Relaxed structures from a DFT study of the reaction Hf* + 2 Al(CH3)3(g) → [2 Al in Hf's place, with 2 CH3 adsorbed]* + Hf(CH3)4(g) at a top Hf atom (originally bonded to 5 O) on bare amorphous HfO2

They can include metastable forms and reference structures, such as a clean host or a free molecule. Learned potentials proposed many of the starting structures, and made any amorphous part.

A slab (Al2C2H12Hf27O59), relaxed in r2SCAN+rVV10 with the first 49 atoms held:
102
Lattice="11.0452 0 0 -0.3012 10.8186 0 0 0 30" pbc="T T F"
H 3.936 6.808 6
O 4.147 7.473 6.655
H 0.503 1.544 7.021
H 2.618 3.776 7.005
O 1.034 0.885 7.479
O 1.971 3.436 7.627
H 6.892 8.544 7.691
O 1.544 9.102 7.87
O 9.528 8.735 8.066
Hf 3.057 7.979 8.209
H 4.377 10.627 8.22
O 2.018 6.307 8.3
O 4.565 9.685 8.312
O 6.901 8.257 8.61
Hf -0.088 9.996 8.559
O 10.165 4.413 8.75
Hf 2.333 1.742 8.914
O 4.261 1.958 8.916
Hf 1.026 4.792 8.981
H 6.879 6.044 8.958
O 9.872 0.572 9.287
O 6.962 5.309 9.578
O 7.571 2.533 9.751
Hf 8.725 8.243 9.782
O 1.72 0.124 9.932
Hf 5.617 9.168 10.042
O 1.548 3.061 10.13
Hf 8.717 4.309 10.109
O 3.958 7.954 10.117
Hf 5.618 2.347 10.356
O 9.403 6.454 10.389
O 10.53 9.066 10.431
O 5.564 0.263 10.567
Hf 8.797 1.012 10.78
O 7.66 9.826 10.836
O 0.983 5.385 10.872
O 5.046 4.194 10.951
O 6.887 7.56 10.973
O 9.74 2.813 11.216
Hf 6.206 5.764 11.69
O 1.466 8.172 11.661
Hf 0.733 10.249 11.7
Hf -0.152 6.857 11.828
Hf 0.517 3.438 11.92
O 7.726 4.499 11.956
O 4.279 2.079 12.061
O 6.846 1.814 12.203
Hf 3.387 7.977 12.179
O 5.192 9.052 12.168
O 9.953 0.176 12.259
O 4.168 6.14 12.309
O 1.032 1.474 12.437
O 2.832 10.155 12.527
Hf 5.217 0.316 12.626
O 10.406 5.144 12.72
Hf 3.998 3.956 12.77
Hf 7.434 8.703 12.756
O 9.491 8.077 12.911
O 2.033 4.056 13.102
O 6.801 6.882 13.407
O 6.736 10.443 13.525
O 5.757 4.438 13.626
Hf 7.467 3.157 13.653
O 0.509 9.929 13.718
Hf 10.671 1.054 14.007
O 10.94 3.113 14.061
O 0.658 6.879 14.261
O 3.041 8.058 14.287
O 8.7 1.652 14.398
O 4.559 0.106 14.499
O 3.778 2.728 14.624
Hf 2.445 9.939 14.643
O 8.429 4.738 14.714
Hf 10.454 5.21 14.746
Hf 10.331 8.598 14.902
Hf 1.846 3.246 14.985
O 3.326 5.17 15.021
O 7.895 8.666 14.955
O 6.291 2.585 15.201
Hf 7.577 6.541 15.214
Al 2.295 6.646 15.252
Hf 7.591 10.761 15.277
O 9.618 10.47 15.423
O 1.215 1.3 15.451
Hf 5.017 4.262 15.731
O 9.57 6.837 15.736
O 0.853 4.637 15.958
O 0.895 9.328 16.035
Hf 4.867 1.262 16.179
O 6.186 5.79 16.302
O 3.198 0.081 16.57
O 6.527 0.24 16.623
Al 1.43 0.111 16.874
O 4.486 2.99 17.127
C 2.335 7.045 17.163
H 2.9 7.949 17.411
H 1.34 7.168 17.597
H 2.805 6.209 17.693
H 10.547 0.687 18.441
C 0.584 0.571 18.546
H 0.969 1.511 18.949
H 0.451 10.622 19.306

A slab (Al2C2H12Hf27O59), relaxed in r2SCAN+rVV10 with the first 49 atoms held:
102
Lattice="11.0452 0 0 -0.3012 10.8186 0 0 0 30" pbc="T T F"
H 3.936 6.808 6
O 4.147 7.473 6.655
H 0.503 1.544 7.021
H 2.618 3.776 7.005
O 1.034 0.885 7.479
O 1.971 3.436 7.627
H 6.892 8.544 7.691
O 1.544 9.102 7.87
O 9.528 8.735 8.066
Hf 3.057 7.979 8.209
H 4.377 10.627 8.22
O 2.018 6.307 8.3
O 4.565 9.685 8.312
O 6.901 8.257 8.61
Hf -0.088 9.996 8.559
O 10.165 4.413 8.75
Hf 2.333 1.742 8.914
O 4.261 1.958 8.916
Hf 1.026 4.792 8.981
H 6.879 6.044 8.958
O 9.872 0.572 9.287
O 6.962 5.309 9.578
O 7.571 2.533 9.751
Hf 8.725 8.243 9.782
O 1.72 0.124 9.932
Hf 5.617 9.168 10.042
O 1.548 3.061 10.13
Hf 8.717 4.309 10.109
O 3.958 7.954 10.117
Hf 5.618 2.347 10.356
O 9.403 6.454 10.389
O 10.53 9.066 10.431
O 5.564 0.263 10.567
Hf 8.797 1.012 10.78
O 7.66 9.826 10.836
O 0.983 5.385 10.872
O 5.046 4.194 10.951
O 6.887 7.56 10.973
O 9.74 2.813 11.216
Hf 6.206 5.764 11.69
O 1.466 8.172 11.661
Hf 0.733 10.249 11.7
Hf -0.152 6.857 11.828
Hf 0.517 3.438 11.92
O 7.726 4.499 11.956
O 4.279 2.079 12.061
O 6.846 1.814 12.203
Hf 3.387 7.977 12.179
O 5.192 9.052 12.168
O 9.953 0.176 12.259
O 4.168 6.141 12.311
O 1.032 1.474 12.437
O 2.832 10.155 12.527
Hf 5.217 0.316 12.626
O 10.406 5.144 12.72
Hf 3.998 3.956 12.769
Hf 7.434 8.703 12.756
O 9.491 8.077 12.91
O 2.034 4.057 13.103
O 6.801 6.882 13.407
O 6.736 10.443 13.526
O 5.756 4.439 13.626
Hf 7.466 3.157 13.653
O 0.508 9.928 13.717
Hf 10.671 1.054 14.006
O 10.94 3.113 14.06
O 0.658 6.878 14.261
O 3.041 8.06 14.288
O 8.7 1.652 14.397
O 4.558 0.108 14.499
O 3.779 2.73 14.623
Hf 2.444 9.941 14.643
O 8.43 4.738 14.714
Hf 10.455 5.21 14.746
Hf 10.331 8.598 14.902
Hf 1.846 3.247 14.985
O 3.325 5.171 15.025
O 7.897 8.666 14.955
O 6.291 2.586 15.201
Hf 7.578 6.54 15.213
Al 2.296 6.649 15.253
Hf 7.591 10.762 15.278
O 1.217 1.298 15.448
O 9.619 10.471 15.423
Hf 5.018 4.263 15.731
O 9.571 6.837 15.736
O 0.85 4.634 15.96
O 0.894 9.328 16.034
Hf 4.866 1.263 16.179
O 6.187 5.789 16.302
O 3.198 0.081 16.571
O 6.527 0.242 16.624
Al 1.429 0.11 16.874
O 4.487 2.99 17.128
C 2.327 7.048 17.165
H 2.88 7.958 17.414
H 1.33 7.16 17.595
H 2.804 6.216 17.696
H 10.55 0.774 18.407
C 0.572 0.575 18.538
H 1.013 1.473 18.981
H 0.362 10.594 19.278

A slab (Al2C2H12Hf27O59), relaxed in r2SCAN+rVV10 with the first 49 atoms held:
102
Lattice="11.0452 0 0 -0.3012 10.8186 0 0 0 30" pbc="T T F"
H 3.936 6.808 6
O 4.147 7.473 6.655
H 0.503 1.544 7.021
H 2.618 3.776 7.005
O 1.034 0.885 7.479
O 1.971 3.436 7.627
H 6.892 8.544 7.691
O 1.544 9.102 7.87
O 9.528 8.735 8.066
Hf 3.057 7.979 8.209
H 4.377 10.627 8.22
O 2.018 6.307 8.3
O 4.565 9.685 8.312
O 6.901 8.257 8.61
Hf -0.088 9.996 8.559
O 10.165 4.413 8.75
Hf 2.333 1.742 8.914
O 4.261 1.958 8.916
Hf 1.026 4.792 8.981
H 6.879 6.044 8.958
O 9.872 0.572 9.287
O 6.962 5.309 9.578
O 7.571 2.533 9.751
Hf 8.725 8.243 9.782
O 1.72 0.124 9.932
Hf 5.617 9.168 10.042
O 1.548 3.061 10.13
Hf 8.717 4.309 10.109
O 3.958 7.954 10.117
Hf 5.618 2.347 10.356
O 9.403 6.454 10.389
O 10.53 9.066 10.431
O 5.564 0.263 10.567
Hf 8.797 1.012 10.78
O 7.66 9.826 10.836
O 0.983 5.385 10.872
O 5.046 4.194 10.951
O 6.887 7.56 10.973
O 9.74 2.813 11.216
Hf 6.206 5.764 11.69
O 1.466 8.172 11.661
Hf 0.733 10.249 11.7
Hf -0.152 6.857 11.828
Hf 0.517 3.438 11.92
O 7.726 4.499 11.956
O 4.279 2.079 12.061
O 6.846 1.814 12.203
Hf 3.387 7.977 12.179
O 5.192 9.052 12.168
O 9.995 0.221 12.25
O 4.195 6.132 12.325
O 1.057 1.515 12.475
Hf 5.202 0.315 12.64
O 10.338 5.072 12.627
O 2.831 10.102 12.552
Hf 7.394 8.705 12.75
Hf 4.026 3.954 12.782
O 9.383 8.161 12.802
O 2.061 4.077 13.109
O 6.776 6.871 13.428
O 6.734 10.474 13.519
Hf 7.507 3.143 13.605
O 5.794 4.374 13.646
O 0.513 9.974 13.729
O 0.35 6.999 13.934
Hf 10.717 1.095 14.036
O -0.048 3.189 14.165
O 2.923 7.878 14.305
O 8.758 1.694 14.368
O 4.251 10.778 14.507
O 3.776 2.636 14.616
Hf 10.456 5.279 14.616
O 8.442 4.754 14.684
Hf 2.418 9.791 14.667
Hf 10.233 8.604 14.814
O 7.906 8.687 14.947
Hf 1.924 3.307 15.001
O 3.518 5.058 15.054
O 6.335 2.426 15.152
Hf 7.575 6.53 15.223
Hf 7.89 -0.001 15.258
O 9.607 10.512 15.406
O 1.192 1.386 15.547
Al 2.464 6.44 15.466
Hf 5.167 4.112 15.749
O 1.116 5.06 15.706
O 9.565 6.843 15.722
O 0.832 9.274 16.015
Hf 4.844 1.122 16.174
O 6.253 5.688 16.341
O 6.515 0.144 16.635
O 2.855 10.799 16.556
Al 1.38 0.072 16.853
O 4.543 2.862 17.129
C 2.683 7.126 17.274
H 3.364 7.978 17.358
H 1.728 7.439 17.701
H 3.075 6.332 17.92
H 10.536 0.593 18.488
C 0.574 0.46 18.566
H 0.979 1.374 19.009
H 0.447 10.473 19.283

A slab (Al2C2H12Hf27O59), relaxed in r2SCAN+rVV10 with the first 49 atoms held:
102
Lattice="11.0452 0 0 -0.3012 10.8186 0 0 0 30" pbc="T T F"
H 3.936 6.808 6
O 4.147 7.473 6.655
H 0.503 1.544 7.021
H 2.618 3.776 7.005
O 1.034 0.885 7.479
O 1.971 3.436 7.627
H 6.892 8.544 7.691
O 1.544 9.102 7.87
O 9.528 8.735 8.066
Hf 3.057 7.979 8.209
H 4.377 10.627 8.22
O 2.018 6.307 8.3
O 4.565 9.685 8.312
O 6.901 8.257 8.61
Hf -0.088 9.996 8.559
O 10.165 4.413 8.75
Hf 2.333 1.742 8.914
O 4.261 1.958 8.916
Hf 1.026 4.792 8.981
H 6.879 6.044 8.958
O 9.872 0.572 9.287
O 6.962 5.309 9.578
O 7.571 2.533 9.751
Hf 8.725 8.243 9.782
O 1.72 0.124 9.932
Hf 5.617 9.168 10.042
O 1.548 3.061 10.13
Hf 8.717 4.309 10.109
O 3.958 7.954 10.117
Hf 5.618 2.347 10.356
O 9.403 6.454 10.389
O 10.53 9.066 10.431
O 5.564 0.263 10.567
Hf 8.797 1.012 10.78
O 7.66 9.826 10.836
O 0.983 5.385 10.872
O 5.046 4.194 10.951
O 6.887 7.56 10.973
O 9.74 2.813 11.216
Hf 6.206 5.764 11.69
O 1.466 8.172 11.661
Hf 0.733 10.249 11.7
Hf -0.152 6.857 11.828
Hf 0.517 3.438 11.92
O 7.726 4.499 11.956
O 4.279 2.079 12.061
O 6.846 1.814 12.203
Hf 3.387 7.977 12.179
O 5.192 9.052 12.168
O 9.997 0.174 12.261
O 4.155 6.125 12.298
O 1.014 1.513 12.432
O 10.269 5.049 12.567
O 2.831 10.147 12.582
Hf 5.19 0.305 12.65
Hf 3.961 3.955 12.735
Hf 7.396 8.712 12.75
O 9.43 8.106 12.872
O 2.005 4.164 13.154
O 6.77 6.882 13.401
O 6.733 10.471 13.527
Hf 7.441 3.132 13.629
O 5.708 4.45 13.634
O 0.495 6.843 13.846
O 0.556 9.957 13.792
Hf 10.724 1.073 14.028
O 10.951 3.193 14.225
O 3.049 7.99 14.246
O 8.748 1.665 14.397
O 4.535 0.085 14.538
Hf 10.315 5.186 14.549
O 3.714 2.915 14.653
O 8.331 4.73 14.713
Hf 2.417 9.887 14.739
Hf 10.349 8.527 14.811
O 7.821 8.672 14.956
O 6.244 2.482 15.083
Hf 1.849 3.474 15.15
Al 1.934 6.733 15.118
Hf 7.526 6.58 15.212
O 1.328 1.357 15.289
Hf 7.643 10.756 15.264
O 3.265 5.374 15.38
O 9.679 10.408 15.387
O 9.537 6.819 15.623
Hf 4.994 4.33 15.733
O 0.882 5.207 15.744
O 1.131 8.349 15.786
Hf 4.976 1.258 16.195
O 6.171 5.83 16.338
O 3.195 0.166 16.621
O 6.605 0.223 16.647
Al 1.712 1.074 17.028
O 4.732 2.994 17.149
H 2.38 3.957 17.44
C 1.852 3.019 17.654
H 0.854 3.305 18.009
H 0.057 9.936 17.969
C 0.449 0.18 18.208
H 10.492 0.617 18.167
H 2.414 2.694 18.541
H 0.776 0.243 19.251

A slab (Al2C2H12Hf27O59), relaxed in r2SCAN+rVV10 with the first 49 atoms held:
102
Lattice="11.0452 0 0 -0.3012 10.8186 0 0 0 30" pbc="T T F"
H 3.936 6.808 6
O 4.147 7.473 6.655
H 0.503 1.544 7.021
H 2.618 3.776 7.005
O 1.034 0.885 7.479
O 1.971 3.436 7.627
H 6.892 8.544 7.691
O 1.544 9.102 7.87
O 9.528 8.735 8.066
Hf 3.057 7.979 8.209
H 4.377 10.627 8.22
O 2.018 6.307 8.3
O 4.565 9.685 8.312
O 6.901 8.257 8.61
Hf -0.088 9.996 8.559
O 10.165 4.413 8.75
Hf 2.333 1.742 8.914
O 4.261 1.958 8.916
Hf 1.026 4.792 8.981
H 6.879 6.044 8.958
O 9.872 0.572 9.287
O 6.962 5.309 9.578
O 7.571 2.533 9.751
Hf 8.725 8.243 9.782
O 1.72 0.124 9.932
Hf 5.617 9.168 10.042
O 1.548 3.061 10.13
Hf 8.717 4.309 10.109
O 3.958 7.954 10.117
Hf 5.618 2.347 10.356
O 9.403 6.454 10.389
O 10.53 9.066 10.431
O 5.564 0.263 10.567
Hf 8.797 1.012 10.78
O 7.66 9.826 10.836
O 0.983 5.385 10.872
O 5.046 4.194 10.951
O 6.887 7.56 10.973
O 9.74 2.813 11.216
Hf 6.206 5.764 11.69
O 1.466 8.172 11.661
Hf 0.733 10.249 11.7
Hf -0.152 6.857 11.828
Hf 0.517 3.438 11.92
O 7.726 4.499 11.956
O 4.279 2.079 12.061
O 6.846 1.814 12.203
Hf 3.387 7.977 12.179
O 5.192 9.052 12.168
O 9.915 0.144 12.295
O 4.132 6.134 12.309
O 0.985 1.448 12.357
O 2.829 10.23 12.509
Hf 5.188 0.307 12.622
Hf 3.96 3.97 12.716
O 10.363 5.106 12.67
Hf 7.395 8.716 12.76
O 9.472 8.057 12.916
O 1.992 4.128 13.153
O 6.777 6.899 13.407
O 5.701 4.488 13.632
O 6.665 10.413 13.617
Hf 7.387 3.135 13.703
O 0.486 9.859 13.751
Hf 10.69 0.997 14.003
O 10.909 3.058 14.036
O 0.625 6.822 14.106
O 3.124 8.231 14.207
O 8.686 1.615 14.449
O 4.435 0.45 14.47
O 3.732 3.065 14.599
O 8.41 4.693 14.701
Hf 10.429 5.135 14.7
Hf 2.376 10.198 14.666
Hf 10.287 8.513 14.832
Hf 1.777 3.193 14.994
O 7.946 8.636 14.951
O 1.491 1.193 15.079
Al 2.168 7.049 15.123
O 6.212 2.613 15.241
Hf 7.574 6.499 15.194
Hf 7.645 10.73 15.319
O 3.2 5.625 15.463
O 9.7 10.397 15.452
O 9.582 6.772 15.697
Hf 4.828 4.419 15.792
O 0.701 4.499 16.004
O 1.281 8.53 15.951
Hf 4.92 1.276 16.249
O 6.207 5.791 16.319
O 3.081 10.558 16.597
O 6.578 0.262 16.654
O 4.379 3.007 17.112
H 4.105 7.608 17.391
Al 2.11 9.284 17.51
H 0.435 0.004 18.019
C 3.322 7.859 18.118
H 2.808 6.925 18.372
C 0.694 10.078 18.596
H -0.028 9.333 18.949
H 3.85 8.172 19.025
H 1.072 10.588 19.487
